Relaxed crystal structures

SrSnI4 (C2/m), relaxed in r2SCAN+rVV10:
{"group": "C2/m", "cell": {"a": 16.066, "b": 4.608, "c": 8.036, "beta": 119.85}, "sites": [["Sr", "2a", 0, 0, 0], ["Sn", "2d", 0, 0.5, 0.5], ["I", "4i", 0.1305, 0, 0.79], ["I", "4i", 0.3692, 0, 0.6944]]}

Cs3Sn2I9 (P3m1), relaxed in r2SCAN+rVV10:
{"group": "P3m1", "cell": {"a": 8.326, "c": 10.261}, "sites": [["Cs", "1a", 0, 0, 0], ["Cs", "1b", "1/3", "2/3", 0.6645], ["Cs", "1c", "2/3", "1/3", 0.3407], ["Sn", "1b", "1/3", "2/3", 0.1832], ["Sn", "1c", "2/3", "1/3", 0.8117], ["I", "3d", 0.4984, 0.5016, 0.0079], ["I", "3d", 0.1669, 0.8331, 0.3362], ["I", "3d", 0.8356, 0.1644, 0.6636]]}

Rb3Sn2I9 (P3m1), relaxed in r2SCAN+rVV10:
{"group": "P3m1", "cell": {"a": 8.268, "c": 10.193}, "sites": [["Rb", "1a", 0, 0, 0], ["Rb", "1b", "1/3", "2/3", 0.6589], ["Rb", "1c", "2/3", "1/3", 0.3462], ["Sn", "1b", "1/3", "2/3", 0.1856], ["Sn", "1c", "2/3", "1/3", 0.8141], ["I", "3d", 0.4991, 0.5009, 0.0087], ["I", "3d", 0.166, 0.834, 0.3391], ["I", "3d", 0.836, 0.164, 0.6646]]}

Cs4Sn3I12 (R-3m), relaxed in r2SCAN+rVV10:
{"group": "R-3m", "cell": {"a": 8.407, "c": 41.481}, "sites": [["Cs", "6c", 0, 0, 0.1265], ["Cs", "6c", 0, 0, 0.3777], ["Sn", "3a", 0, 0, 0], ["Sn", "6c", 0, 0, 0.2431], ["I", "18h", 0.8332, 0.1668, 0.0416], ["I", "18h", 0.4983, 0.5017, 0.1264]]}

Rb2SnI6 (P4/mnc), relaxed in r2SCAN+rVV10:
{"group": "P4/mnc", "cell": {"a": 7.834, "c": 12.228}, "sites": [["Rb", "4d", 0, 0.5, 0.25], ["Sn", "2a", 0, 0, 0], ["I", "4e", 0, 0, 0.2379], ["I", "8h", 0.3038, 0.2038, 0]]}

Cs3Sn2I9 (R3m), relaxed in r2SCAN+rVV10:
{"group": "R3m", "cell": {"a": 8.258, "c": 31.031}, "sites": [["Cs", "3a", 0, 0, 0], ["Cs", "3a", 0, 0, 0.2287], ["Cs", "3a", 0, 0, 0.7799], ["Sn", "3a", 0, 0, 0.385], ["Sn", "3a", 0, 0, 0.5104], ["I", "9b", 0.1682, 0.8318, 0.3352], ["I", "9b", 0.8287, 0.1713, 0.4449], ["I", "9b", 0.1744, 0.8256, 0.5567]]}

Rb4Sn3I12 (R-3), relaxed in r2SCAN+rVV10:
{"group": "R-3", "cell": {"a": 8.404, "c": 40.557}, "sites": [["Rb", "6c", 0, 0, 0.127], ["Rb", "6c", 0, 0, 0.3848], ["Sn", "3a", 0, 0, 0], ["Sn", "6c", 0, 0, 0.2435], ["I", "18f", 0.8914, 0.2229, 0.0422], ["I", "18f", 0.4455, 0.4438, 0.1273]]}

SnI3 (R3), relaxed in r2SCAN+rVV10:
{"group": "R3", "cell": {"a": 7.453, "c": 20.213}, "sites": [["Sn", "3a", 0, 0, 0.1667], ["Sn", "3a", 0, 0, 0.8366], ["I", "9b", 0.316, 0.3065, 0.0795], ["I", "9b", 0.2969, 0.9712, 0.2512]]}

Sn5I12 (P312), relaxed in r2SCAN+rVV10:
{"group": "P312", "cell": {"a": 7.602, "c": 13.956}, "sites": [["Sn", "1a", 0, 0, 0], ["Sn", "1e", "2/3", "1/3", 0], ["Sn", "1b", 0, 0, 0.5], ["Sn", "1d", "1/3", "2/3", 0.5], ["Sn", "1f", "2/3", "1/3", 0.5], ["I", "6l", 0.3049, 0.3115, 0.8775], ["I", "6l", 0.3343, 0.3342, 0.3634]]}

Cu3SnI6 (P312), relaxed in r2SCAN+rVV10:
{"group": "P312", "cell": {"a": 7.156, "c": 14.164}, "sites": [["Sn", "1a", 0, 0, 0], ["Sn", "1e", "2/3", "1/3", 0], ["Cu", "6l", 0.334, 0.3357, 0.5487], ["I", "6l", 0.3219, 0.3312, 0.8717], ["I", "6l", 0.3333, 0.3326, 0.3667]]}
